Relaxed structures from a DFT study of these cases:
- an O vacancy with added H near the interface of amorphous Al2O3 on amorphous InGaZnO4
- an O vacancy near the interface of amorphous Al2O3 on amorphous InGaZnO4

They can include metastable forms and reference structures, such as a clean host or a free molecule. Learned potentials proposed many of the starting structures, and made any amorphous part.

A periodic cell (Al52Ga20HIn20O157Zn20, charge +1), relaxed in r2SCAN:
270
Lattice="11 0 0 0 11 0 0 0 25.6374" pbc="T T T"
O 7.607 9.549 0.236
Ga 8.29 3.783 0.294
O 0.306 9.967 0.254
Zn 6.921 0.335 0.516
In 2.584 3.985 0.492
Zn 3.635 0.55 0.619
O 5.719 7.252 0.679
Ga 5.707 5.356 1.107
O 8.992 5.354 1.051
In 3.584 7.544 1.089
O 1.407 7.75 1.144
In 9.424 9.103 1.12
O 5.924 3.293 1.193
In 10.976 6.172 1.177
O 3.851 5.428 1.345
O 3.384 9.78 1.485
O 3.136 2.224 1.567
O 9.015 2.667 1.608
Zn 10.919 2.905 1.643
O 0.436 1 1.751
Zn 1.518 9.665 1.853
O 5.661 0.358 2.042
O 0.911 4.455 2.178
Ga 5.795 2.099 2.54
O 9.703 7.517 2.587
O 8.863 10.463 2.673
O 6.386 5.63 2.911
Zn 8.444 5.807 2.889
Ga 10.443 0.278 3.103
O 4.335 7.79 3.167
Ga 2.89 1.95 3.34
In 4.52 9.958 3.264
Zn 8.744 2.8 3.509
O 0.491 9.704 3.55
O 1.108 6.672 3.743
O 7.064 1.869 3.918
O 4.601 2.643 3.871
O 3.028 0.251 3.994
Zn 4.99 4.684 4.005
Ga 1.339 4.796 3.957
Ga 10.82 7.952 4.029
O 9.167 4.518 4.198
O 1.677 2.869 4.305
Zn 2.916 7.103 4.343
In 6.083 7.418 4.35
O 9.947 1.431 4.413
O 6.183 9.534 4.437
O 3.185 5.132 4.583
In 7.733 10.936 4.553
Zn 1.783 10.192 5.004
O 7.958 6.982 5.091
O 2.945 8.718 5.371
Ga 5.74 2.278 5.487
O 6.137 4.108 5.509
Zn 0.054 2.602 5.555
O 0.714 4.62 5.78
In 8.129 5.01 5.889
O 10.756 7.982 5.869
O 8.905 10.027 5.979
In 2.725 3.759 6.234
O 5.193 6.742 6.18
O 6.823 1.038 6.404
O 4.143 2.045 6.535
Zn 0.23 6.204 6.678
In 8.706 8.096 6.811
O 1.009 10.508 6.774
In 3.959 8.136 7.046
O 1.41 2.294 7.065
O 9.693 2.292 7.068
In 9.963 0.144 7.339
Zn 2.716 0.673 7.265
O 9.38 6.088 7.394
Zn 5.549 5.259 7.461
Ga 0.876 8.784 7.54
O 1.784 7.155 7.575
O 7.351 4.361 7.743
O 4.182 10.208 7.743
O 3.896 4.323 7.884
O 7.008 8.607 8.016
In 7.84 2.369 8.109
In 6.297 10.663 8.091
Ga 4.366 2.589 8.429
O 10.195 8.796 8.433
In 0.109 2.861 8.635
O 8.274 0.308 8.712
O 5.97 1.763 8.906
Zn 8.481 5.354 9.034
O 3.064 1.387 9.124
O 4.17 7.8 9.111
O 1.906 9.328 9.161
O 10.807 0.822 9.255
Zn 2.217 7.12 9.517
O 9.255 3.544 9.574
O 5.961 5.687 9.554
Ga 3.786 9.581 9.608
In 6.298 7.757 9.809
Zn 1.418 10.996 9.851
O 1.356 3.698 10.026
Ga 10.077 7.913 10.092
O 5.615 9.971 10.125
O 8.522 6.856 10.335
O 4.405 3.222 10.37
O 0.504 6.839 10.5
In 9.241 0.314 10.613
Ga 2.671 2.487 10.7
Ga 4.741 4.975 10.69
Zn 5.899 1.901 10.896
O 3.099 6.034 10.942
O 7.757 1.581 11.337
O 9.778 9.419 11.27
O 1.88 0.942 11.375
O 3.326 9.557 11.51
In 9.102 3.198 11.636
In 1.234 5.086 11.636
O 5.692 7.569 11.875
Zn 5.043 10.473 11.984
Zn 8.601 6.05 12.235
O 10.242 1.464 12.35
Ga 4.078 6.794 12.411
O 5.021 1.356 12.506
O 2.362 3.215 12.45
O 7.625 4.391 12.544
O 10.306 4.709 12.481
O 4.793 5.092 12.589
Ga 1.191 1.577 12.915
H 7.563 1.636 12.92
Ga 2.163 9.344 12.918
Ga 9.743 9.068 13.098
O 8.392 7.772 13.175
O 0.468 8.373 13.319
Ga 6.599 8.096 13.389
O 3.01 7.729 13.504
O 6.164 9.879 13.5
Zn 3.795 3.803 13.642
O 1.635 10.887 13.837
O 7.55 1.89 13.903
O 1.362 5.417 13.869
Al 7.323 3.945 14.244
Ga 5.609 1.325 14.32
O 0.534 2.62 14.302
Al 10.759 4.496 14.315
Al 0.688 6.995 14.406
O 9.57 10.337 14.423
In 9.628 1.472 14.509
O 5.571 3.257 14.807
O 10.108 6.249 14.795
O 9.136 3.667 14.881
O 5.532 7.851 14.926
O 7.193 5.643 15.002
Al 5.237 9.936 15.044
O 3.475 9.549 15.142
Al 3.516 7.687 15.328
O 4.027 5.927 15.386
O 2.957 3.619 15.579
Al 2.066 10.591 15.602
O 1.793 7.122 15.748
Al 2.292 5.314 15.848
Al 8.647 6.446 15.832
Al 1.257 2.656 16.043
Al 5.733 6.24 16
O 0.458 4.339 16.093
Al 9.746 9.745 16.134
O 2.237 1.203 16.181
O 8.777 8.225 16.162
O 0.53 9.875 16.317
Al 4.579 3.406 16.398
O 10.471 1.913 16.523
Al 9.681 3.571 16.73
O 5.727 9.731 16.735
O 8.324 10.593 16.827
O 5.669 4.663 17.061
O 8.789 5.153 17.099
Al 7.326 8.956 17.101
O 7.914 2.729 17.19
O 6.826 7.054 17.239
O 3.917 7.785 17.222
O 2.857 10.327 17.577
O 4.38 2.24 17.715
Al 7.264 4.3 17.687
O 2.461 5.346 17.666
Al 7.974 1.057 17.805
Al 4.325 9.393 17.79
Al 2.707 1.239 18.009
O 1.537 2.742 17.974
Al 1.051 9.739 18.057
Al 2.734 6.979 18.27
O 10.253 3.607 18.501
O 1.416 8.095 18.519
O 6.479 0.633 18.622
Al 1.158 4.456 18.561
O 10.269 9.284 18.603
Al 10.917 1.91 18.688
O 0.978 0.368 18.785
O 0.115 5.875 18.788
O 9.367 0.982 18.893
O 7.189 8.89 18.858
Al 7.29 7.066 19.049
Al 9.471 5.184 19.229
Al 10.746 7.585 19.233
Al 5.184 1.722 19.328
O 7.527 4.887 19.312
O 9.01 6.963 19.302
O 4.676 9.457 19.575
O 3.478 1.064 19.684
Al 9.479 10.421 19.724
O 3.489 6.856 19.87
Al 6.46 10.194 19.893
O 6.019 6.606 20.228
O 1.9 4.388 20.27
O 0.525 2.036 20.438
O 6.037 2.983 20.354
Al 1.008 0.307 20.71
Al 6.204 4.818 20.727
Al 4.881 7.918 20.718
O 8.035 10.526 20.678
O 2.173 9.922 20.795
Al 3.833 10.698 20.845
O 5.58 0.557 20.862
O 9.836 4.835 20.936
Al 2.979 5.616 21.005
O 0.188 7.584 20.959
O 10.525 10.425 21.091
Al 1.353 3.152 21.447
O 6.239 8.968 21.47
O 4.423 4.737 21.57
Al 6.625 1.839 21.764
Al 0.104 5.912 21.822
Al 1.724 8.298 21.753
O 3.647 8.3 21.991
O 1.873 6.381 22.143
O 8.297 2.473 22.207
Al 7.633 9.769 22.21
O 7.231 5.014 22.254
O 2.755 2.579 22.44
Al 8.908 4.319 22.375
O 1.042 0.583 22.519
O 0.494 4.088 22.638
O 3.89 0.046 22.682
Al 4.178 3.543 22.878
Al 10.66 10.337 22.882
O 9.1 9.171 23.012
O 7.006 0.243 23.052
O 5.666 2.615 23.062
O 9.816 6.058 23.078
Al 2.514 0.977 23.284
O 0.817 8.952 23.269
O 5.059 6.516 23.603
Al 4.156 7.968 23.632
Al 6.612 5.843 23.708
Al 5.352 10.901 23.677
Al 8.722 1.804 23.817
Al 9.294 7.557 23.787
O 10.024 0.615 24.165
O 9.339 3.629 24.177
O 7.598 7.25 24.216
O 5.368 9.207 24.249
Al 0.125 3.993 24.33
O 4.073 3.599 24.655
O 2.837 8.069 24.759
O 2.183 0.61 24.938
Al 5.732 2.775 24.967
Al 1.067 8.453 25.016
O 5.188 0.951 25.093
O 7.518 2.047 25.127
O 6.693 4.67 25.078
O 1.02 5.202 25.223
Al 6.564 8.301 25.218
O 10.287 7.73 25.251
O 0.581 2.631 25.358
Al 0.483 0.795 25.503

A periodic cell (Al52Ga20HIn20O157Zn20, charge +1), relaxed in r2SCAN:
270
Lattice="11 0 0 0 11 0 0 0 25.6374" pbc="T T T"
O 7.613 9.532 0.246
Ga 8.303 3.783 0.312
O 0.317 9.961 0.257
In 2.591 3.971 0.476
Zn 6.922 0.309 0.576
Zn 3.644 0.543 0.66
O 5.736 7.21 0.685
Ga 5.704 5.32 1.122
O 8.975 5.362 1.085
In 3.586 7.516 1.091
In 9.438 9.116 1.119
O 5.912 3.276 1.194
In 10.961 6.173 1.173
O 1.405 7.742 1.15
O 3.848 5.404 1.327
O 3.389 9.764 1.498
O 3.122 2.228 1.58
O 9.056 2.678 1.611
Zn 10.954 2.903 1.65
O 0.445 0.997 1.765
Zn 1.523 9.666 1.857
O 5.67 0.337 2.113
O 0.908 4.474 2.177
Ga 5.808 2.098 2.557
O 9.681 7.534 2.594
O 8.87 10.523 2.628
O 6.377 5.56 2.941
Zn 8.45 5.797 2.94
Ga 10.445 0.31 3.137
O 4.304 7.718 3.135
In 4.456 9.901 3.321
Ga 2.863 1.975 3.356
Zn 8.779 2.8 3.514
O 0.477 9.718 3.535
O 1.089 6.694 3.765
O 7.107 1.927 3.876
O 4.592 2.635 3.881
Ga 1.335 4.82 3.946
O 2.991 0.269 3.971
Ga 10.806 7.983 4.014
Zn 4.989 4.638 4.055
O 9.185 4.507 4.25
O 1.656 2.903 4.333
Zn 2.898 7.118 4.342
In 6.038 7.323 4.341
O 6.194 9.39 4.305
In 7.612 10.896 4.409
O 10.002 1.454 4.478
O 3.18 5.15 4.582
Zn 1.762 10.211 4.993
O 7.912 6.91 5.119
O 3.031 8.798 5.269
Ga 5.627 2.226 5.517
Zn 10.979 2.739 5.609
O 6.082 4.05 5.628
O 0.7 4.693 5.779
O 10.741 8.058 5.852
O 8.845 10.053 5.87
In 8.141 4.945 5.955
O 6.504 0.73 6.08
In 2.668 3.825 6.238
O 5.129 6.747 6.215
O 3.962 2.083 6.511
Zn 0.246 6.299 6.646
O 0.928 10.596 6.719
In 8.653 8.146 6.75
In 3.92 8.195 7.038
O 9.558 2.458 7.122
In 9.833 0.311 7.169
Zn 2.578 0.722 7.245
O 1.328 2.401 7.151
O 9.414 6.166 7.366
Zn 5.506 5.218 7.453
O 1.799 7.316 7.531
Ga 0.779 8.896 7.521
O 4.087 10.281 7.647
O 7.369 4.466 7.845
O 3.796 4.348 7.93
In 6.234 10.708 7.903
O 6.943 8.646 8.017
Ga 4.221 2.588 8.401
O 10.098 8.87 8.38
In 7.863 2.531 8.492
O 8.186 0.31 8.554
O 5.872 1.817 8.564
In 0.101 2.909 8.741
Zn 8.621 5.464 9.011
O 10.678 0.865 9.176
O 2.993 1.276 9.207
O 4.17 8.058 9.165
O 1.825 9.433 9.151
O 5.768 5.691 9.523
Zn 2.214 7.347 9.491
Ga 3.716 9.889 9.53
O 9.426 3.786 9.679
In 6.252 7.688 9.736
Ga 9.938 8.019 10.023
Zn 1.175 10.977 9.955
O 5.464 10.466 10.116
O 1.41 3.697 10.204
O 8.418 6.928 10.318
O 0.405 6.974 10.344
O 4.359 3.116 10.35
In 9.093 0.354 10.522
Zn 5.772 1.52 10.601
O 7.65 1.928 10.605
Ga 4.571 4.905 10.609
Ga 2.629 2.402 10.782
O 2.993 6.114 10.845
O 9.691 9.471 11.235
O 1.463 1.073 11.418
In 1.006 5.308 11.457
O 3.226 9.692 11.483
In 8.904 3.191 11.703
O 5.628 7.801 11.822
Zn 5.054 10.193 12.037
Zn 8.57 6.053 12.239
Ga 4.043 6.876 12.247
O 9.787 1.384 12.27
O 10.204 4.739 12.429
O 5.182 1.227 12.489
O 4.715 5.182 12.476
H 4.313 1.729 12.567
O 7.542 4.462 12.614
O 3.023 2.623 12.704
Ga 2.128 9.293 12.886
Ga 9.725 9.073 13.057
Ga 1.614 1.48 13.172
O 8.371 7.771 13.167
O 0.467 8.34 13.224
Ga 6.58 8.055 13.438
O 3.045 7.742 13.471
O 1.359 5.395 13.596
O 6.165 9.844 13.588
Zn 3.897 4.035 13.792
O 1.738 10.782 13.919
O 7.599 2.049 14.071
O 0.57 2.571 14.196
Al 10.801 4.498 14.231
Al 7.403 3.895 14.305
Al 0.773 6.95 14.304
Ga 5.894 1.39 14.398
In 9.598 1.46 14.401
O 9.631 10.299 14.412
O 5.546 3.281 14.839
O 10.193 6.26 14.759
O 9.254 3.729 14.882
O 5.553 7.669 14.918
O 7.269 5.576 15.089
Al 5.261 10.122 15.11
O 3.575 9.511 15.194
Al 3.619 7.625 15.297
O 4.054 5.82 15.413
O 2.966 3.586 15.644
O 1.86 7.034 15.663
Al 2.141 10.501 15.704
Al 8.75 6.397 15.82
Al 1.278 2.63 16.026
O 0.569 4.355 16.002
Al 2.321 5.268 15.979
Al 5.791 6.169 16.037
Al 9.778 9.708 16.109
O 2.259 1.163 16.167
O 8.812 8.176 16.171
O 0.562 9.811 16.342
Al 4.599 3.376 16.436
O 10.529 1.919 16.47
Al 9.722 3.55 16.704
O 5.768 9.675 16.741
O 8.36 10.551 16.819
O 5.702 4.616 17.118
O 8.863 5.144 17.134
Al 7.367 8.905 17.112
O 7.972 2.716 17.185
O 3.934 7.724 17.227
O 6.825 7.032 17.293
O 2.885 10.285 17.57
O 4.403 2.19 17.727
Al 7.32 4.282 17.699
Al 8.011 1.03 17.784
O 2.49 5.322 17.754
Al 4.355 9.333 17.784
Al 2.73 1.218 18.019
O 1.571 2.72 17.975
Al 1.052 9.699 18.091
Al 2.777 6.958 18.328
O 10.311 3.585 18.485
O 1.446 8.059 18.535
O 6.518 0.614 18.616
Al 1.182 4.415 18.628
O 10.302 9.252 18.649
Al 10.954 1.884 18.682
O 1.016 0.344 18.782
O 0.147 5.846 18.822
O 9.407 0.951 18.871
O 7.253 8.88 18.875
Al 7.321 7.052 19.076
Al 9.499 5.156 19.238
Al 5.214 1.684 19.342
O 7.571 4.843 19.332
O 9.039 6.934 19.331
Al 10.771 7.553 19.266
O 4.707 9.415 19.569
O 3.499 1.026 19.693
Al 9.493 10.403 19.738
O 3.526 6.83 19.916
Al 6.491 10.171 19.894
O 6.054 6.575 20.247
O 1.929 4.356 20.314
O 0.555 2.015 20.434
O 6.064 2.945 20.37
Al 1.035 0.287 20.718
Al 6.237 4.781 20.737
Al 4.918 7.889 20.744
O 8.054 10.535 20.697
O 2.192 9.895 20.8
O 5.6 0.521 20.859
O 9.867 4.798 20.947
Al 3.858 10.661 20.858
Al 3.011 5.586 21.046
O 0.219 7.557 20.985
O 10.546 10.418 21.102
Al 1.371 3.112 21.478
O 6.274 8.942 21.47
O 4.456 4.7 21.583
Al 6.652 1.797 21.782
Al 0.132 5.882 21.842
Al 1.75 8.278 21.776
O 3.675 8.3 22.005
O 8.321 2.445 22.229
O 1.902 6.36 22.173
Al 7.652 9.756 22.222
O 7.254 4.986 22.267
Al 8.928 4.292 22.385
O 1.068 0.572 22.524
O 2.78 2.548 22.454
O 3.916 0.023 22.697
O 0.512 4.062 22.656
Al 4.209 3.505 22.886
Al 10.681 10.329 22.893
O 9.121 9.158 23.017
O 7.011 0.219 23.063
O 5.688 2.571 23.077
O 9.834 6.037 23.085
Al 2.539 0.951 23.302
O 0.84 8.946 23.279
O 5.076 6.496 23.59
Al 4.174 7.949 23.646
Al 6.628 5.82 23.717
Al 5.367 10.879 23.711
Al 8.739 1.792 23.848
Al 9.307 7.539 23.789
O 10.048 0.606 24.175
O 9.353 3.616 24.196
O 7.613 7.231 24.218
Al 0.135 3.981 24.344
O 5.384 9.181 24.268
O 4.092 3.572 24.656
O 2.848 8.047 24.765
O 2.202 0.591 24.955
Al 5.751 2.748 24.985
Al 1.079 8.442 25.027
O 5.202 0.924 25.13
O 6.71 4.645 25.083
O 7.534 2.023 25.155
O 1.019 5.199 25.228
Al 6.58 8.271 25.238
O 10.295 7.724 25.253
O 0.613 2.622 25.363
Al 0.502 0.787 25.518

A periodic cell (Al52Ga20HIn20O157Zn20, charge +1), relaxed in r2SCAN:
270
Lattice="11 0 0 0 11 0 0 0 25.6374" pbc="T T T"
O 7.608 9.538 0.233
O 0.317 9.957 0.247
Ga 8.274 3.779 0.336
Zn 6.924 0.322 0.546
In 2.579 3.961 0.489
Zn 3.66 0.529 0.657
O 5.716 7.209 0.66
Ga 5.702 5.323 1.129
O 8.967 5.346 1.104
In 3.573 7.507 1.093
O 1.396 7.733 1.143
In 9.43 9.102 1.13
O 5.943 3.268 1.188
In 10.958 6.159 1.191
O 3.845 5.398 1.322
O 3.385 9.745 1.486
O 3.142 2.214 1.572
O 9.036 2.647 1.607
Zn 10.934 2.891 1.655
O 0.446 0.988 1.76
Zn 1.521 9.648 1.858
O 5.629 0.334 2.046
O 0.914 4.449 2.17
Ga 5.805 2.076 2.546
O 9.702 7.515 2.596
O 8.876 10.489 2.643
O 6.384 5.561 2.928
Zn 8.459 5.786 2.978
Ga 10.457 0.276 3.131
O 4.33 7.715 3.132
Ga 2.894 1.944 3.349
In 4.481 9.889 3.297
Zn 8.761 2.761 3.517
O 0.494 9.693 3.544
O 1.114 6.663 3.74
O 7.096 1.848 3.878
O 4.614 2.611 3.881
Ga 1.361 4.79 3.947
O 3.011 0.237 3.975
Ga 10.826 7.947 4.028
Zn 5.023 4.626 4.074
O 9.204 4.457 4.245
O 1.678 2.875 4.298
Zn 2.924 7.084 4.333
In 6.075 7.326 4.347
O 6.21 9.405 4.314
O 9.993 1.418 4.463
In 7.67 10.864 4.493
O 3.204 5.117 4.578
Zn 1.783 10.175 5.009
O 7.956 6.874 5.088
O 3.036 8.748 5.288
Ga 5.721 2.197 5.505
Zn 0.02 2.687 5.562
O 6.164 4.018 5.574
O 0.736 4.644 5.778
O 10.761 7.988 5.859
O 8.931 10 5.89
In 8.164 4.899 5.962
O 6.634 0.762 6.208
In 2.724 3.765 6.236
O 5.167 6.694 6.184
O 4.087 2.042 6.526
Zn 0.249 6.232 6.666
In 8.697 8.089 6.778
O 0.983 10.525 6.752
In 3.935 8.115 7.029
O 1.373 2.313 7.055
O 9.598 2.413 7.106
In 9.91 0.269 7.183
Zn 2.695 0.675 7.236
O 9.405 6.089 7.376
Zn 5.568 5.246 7.507
O 1.795 7.212 7.549
Ga 0.835 8.825 7.565
O 4.134 10.194 7.724
O 7.368 4.364 7.848
O 3.89 4.318 7.892
O 6.979 8.575 7.97
In 6.287 10.65 8.01
Ga 4.345 2.577 8.413
O 10.163 8.769 8.427
In 7.921 2.448 8.522
O 8.281 0.264 8.596
In 0.132 2.929 8.632
O 5.938 1.726 8.806
Zn 8.553 5.431 9.039
O 3.044 1.368 9.123
O 4.138 7.813 9.108
O 10.782 0.873 9.172
O 1.863 9.348 9.171
Zn 2.207 7.145 9.514
O 5.914 5.715 9.568
Ga 3.766 9.606 9.574
O 9.428 3.741 9.655
Zn 1.393 0.057 9.772
In 6.271 7.778 9.799
O 1.432 3.709 10.017
Ga 10.074 7.925 10.085
O 5.618 9.966 10.092
O 8.5 6.909 10.347
O 4.417 3.197 10.365
In 9.259 0.304 10.525
O 0.495 6.842 10.491
O 7.834 1.83 10.75
Ga 2.683 2.463 10.714
Ga 4.708 4.965 10.682
Zn 5.906 1.865 10.866
O 3.076 6.046 10.951
O 9.762 9.436 11.261
O 1.818 0.934 11.357
O 3.326 9.573 11.476
In 1.228 5.075 11.617
In 9.073 3.211 11.703
O 5.684 7.582 11.899
Zn 5.058 10.437 11.965
Zn 8.572 6.087 12.21
O 10.174 1.441 12.318
Ga 4.072 6.789 12.413
O 5.092 1.321 12.476
O 2.366 3.173 12.472
O 10.34 4.712 12.506
O 7.631 4.453 12.561
O 4.773 5.085 12.575
Ga 1.154 1.565 12.907
Ga 2.145 9.347 12.851
Ga 9.738 9.073 13.082
O 8.387 7.781 13.205
O 0.474 8.374 13.279
Ga 6.586 8.099 13.421
O 3.036 7.777 13.508
O 6.148 9.876 13.515
Zn 3.84 3.733 13.617
O 1.636 10.868 13.815
O 1.404 5.415 13.907
O 7.59 2.057 13.979
Ga 5.833 1.355 14.248
Al 7.361 3.911 14.25
O 0.5 2.578 14.311
Al 10.778 4.521 14.32
Al 0.736 7.018 14.391
O 9.569 10.332 14.413
In 9.537 1.494 14.47
O 5.509 3.266 14.788
O 10.16 6.291 14.8
O 9.185 3.767 14.906
O 7.204 5.627 15.041
O 5.565 7.87 14.995
Al 5.242 10.056 15.06
O 3.505 9.584 15.207
Al 3.549 7.711 15.325
O 4.038 5.939 15.37
O 2.934 3.605 15.598
Al 2.036 10.579 15.566
O 1.823 7.152 15.747
Al 2.316 5.321 15.812
Al 8.688 6.429 15.794
Al 1.257 2.648 16.032
Al 5.733 6.225 16.004
O 0.453 4.321 16.111
Al 9.737 9.729 16.102
O 2.205 1.174 16.192
O 8.754 8.209 16.17
O 0.52 9.858 16.318
Al 4.566 3.383 16.378
O 10.385 1.892 16.548
Al 9.702 3.61 16.716
O 5.713 9.812 16.806
O 8.332 10.584 16.831
O 5.648 4.644 17.066
O 8.813 5.2 17.129
Al 7.311 8.895 17.105
O 7.929 2.786 17.19
O 3.917 7.765 17.235
O 6.775 7.049 17.285
H 6.094 0.219 17.643
O 2.452 5.341 17.647
O 2.841 10.327 17.638
Al 8.16 1.125 17.709
O 4.369 2.209 17.714
Al 7.265 4.35 17.666
Al 4.273 9.358 17.804
Al 2.67 1.219 18.016
O 1.524 2.728 17.975
Al 1.035 9.739 18.062
Al 2.71 6.966 18.26
O 6.491 0.683 18.427
O 10.261 3.619 18.506
Al 1.146 4.457 18.536
O 1.409 8.098 18.524
O 10.263 9.288 18.626
Al 10.922 1.927 18.711
O 0.955 0.368 18.796
O 0.117 5.887 18.793
O 7.18 8.88 18.864
O 9.365 1.002 18.953
Al 7.281 7.032 19.071
Al 9.473 5.196 19.222
Al 10.741 7.59 19.246
O 7.51 4.915 19.305
O 9.004 6.974 19.326
Al 5.128 1.772 19.352
O 4.67 9.436 19.586
O 3.451 1.081 19.707
Al 9.476 10.416 19.745
O 3.473 6.844 19.867
Al 6.445 10.061 19.985
O 6.059 2.969 20.343
O 1.891 4.373 20.254
O 6.006 6.598 20.254
O 0.519 2.031 20.456
Al 0.997 0.303 20.726
O 5.621 0.549 20.739
Al 6.202 4.809 20.736
Al 4.843 7.875 20.737
O 8.02 10.499 20.68
O 2.16 9.913 20.79
Al 3.81 10.687 20.83
O 9.829 4.834 20.931
Al 2.967 5.593 20.993
O 0.18 7.586 20.971
O 10.511 10.434 21.119
Al 1.35 3.154 21.451
O 4.417 4.71 21.544
O 6.235 8.941 21.486
Al 6.649 1.808 21.778
Al 0.095 5.909 21.821
Al 1.715 8.287 21.764
O 3.632 8.299 22.003
O 1.868 6.365 22.134
O 8.314 2.458 22.225
Al 7.638 9.754 22.239
O 7.232 4.998 22.255
O 2.752 2.581 22.442
Al 8.916 4.322 22.381
O 1.062 0.566 22.529
O 3.919 0.065 22.644
O 0.481 4.085 22.638
Al 4.183 3.537 22.879
Al 10.67 10.337 22.908
O 6.952 0.225 23.005
O 5.668 2.602 23.044
O 9.1 9.169 23.032
O 9.804 6.055 23.073
Al 2.532 0.979 23.29
O 0.816 8.939 23.277
O 5.053 6.486 23.552
Al 4.15 7.937 23.64
Al 6.609 5.827 23.713
Al 5.337 10.877 23.696
Al 9.287 7.547 23.8
Al 8.773 1.843 23.851
O 10.043 0.619 24.174
O 9.35 3.636 24.194
O 7.587 7.244 24.207
Al 0.136 3.988 24.338
O 5.361 9.181 24.252
O 4.08 3.58 24.65
O 2.831 8.035 24.758
O 2.215 0.596 24.942
Al 5.743 2.759 24.964
Al 1.065 8.432 25.027
O 5.191 0.938 25.092
O 7.528 2.026 25.123
O 6.696 4.648 25.072
O 1.014 5.204 25.225
Al 6.563 8.285 25.235
O 10.277 7.72 25.259
O 0.61 2.622 25.355
Al 0.515 0.784 25.52
